Relaxed crystal structures

AsSe (Pbcn), relaxed in r2SCAN+D4:
{"group": "Pbcn", "cell": {"a": 7.657, "b": 10.719, "c": 19.296}, "sites": [["As", "8d", 0.1239, 0.1295, 0.2059], ["As", "8d", 0.1257, 0.381, 0.7923], ["As", "8d", 0.1298, 0.095, 0.9094], ["As", "8d", 0.14, 0.3921, 0.034], ["Se", "8d", 0.1177, 0.3866, 0.5444], ["Se", "8d", 0.1235, 0.0828, 0.667], ["Se", "8d", 0.126, 0.1188, 0.4455], ["Se", "8d", 0.1255, 0.4046, 0.3274]]}

SbS (Pbcn), relaxed in r2SCAN+D4:
{"group": "Pbcn", "cell": {"a": 8.195, "b": 10.902, "c": 18.699}, "sites": [["Sb", "8d", 0.1208, 0.1454, 0.1941], ["Sb", "8d", 0.1292, 0.3661, 0.8016], ["Sb", "8d", 0.1297, 0.105, 0.9207], ["Sb", "8d", 0.1301, 0.3897, 0.0479], ["S", "8d", 0.1107, 0.387, 0.5437], ["S", "8d", 0.1131, 0.0742, 0.6624], ["S", "8d", 0.1374, 0.1123, 0.4554], ["S", "8d", 0.1391, 0.4141, 0.3304]]}

PSe (Pbcn), relaxed in r2SCAN+D4:
{"group": "Pbcn", "cell": {"a": 6.859, "b": 10.608, "c": 21.24}, "sites": [["P", "8d", 0.1273, 0.0756, 0.2155], ["P", "8d", 0.1231, 0.4283, 0.7845], ["P", "8d", 0.1185, 0.1214, 0.8916], ["P", "8d", 0.1969, 0.4188, 0.0125], ["Se", "8d", 0.1083, 0.3772, 0.5315], ["Se", "8d", 0.1354, 0.1239, 0.6762], ["Se", "8d", 0.095, 0.0817, 0.4256], ["Se", "8d", 0.1116, 0.3748, 0.3292]]}

PS (Pbcn), relaxed in r2SCAN+D4:
{"group": "Pbcn", "cell": {"a": 6.742, "b": 10.332, "c": 19.982}, "sites": [["P", "8d", 0.1245, 0.1038, 0.2118], ["P", "8d", 0.1255, 0.4068, 0.7859], ["P", "8d", 0.1261, 0.0987, 0.8913], ["P", "8d", 0.1672, 0.4062, 0.0123], ["S", "8d", 0.1179, 0.3949, 0.5368], ["S", "8d", 0.1261, 0.0868, 0.6712], ["S", "8d", 0.1183, 0.0918, 0.4324], ["S", "8d", 0.1235, 0.402, 0.3263]]}

SbSe (Cmce), relaxed in r2SCAN+D4:
{"group": "Cmce", "cell": {"a": 4.14, "b": 11.283, "c": 19.231}, "sites": [["Sb", "8f", 0, 0.1103, 0.1977], ["Sb", "8f", 0, 0.1428, 0.9353], ["Se", "8f", 0, 0.1317, 0.4564], ["Se", "8f", 0, 0.1655, 0.6676]]}
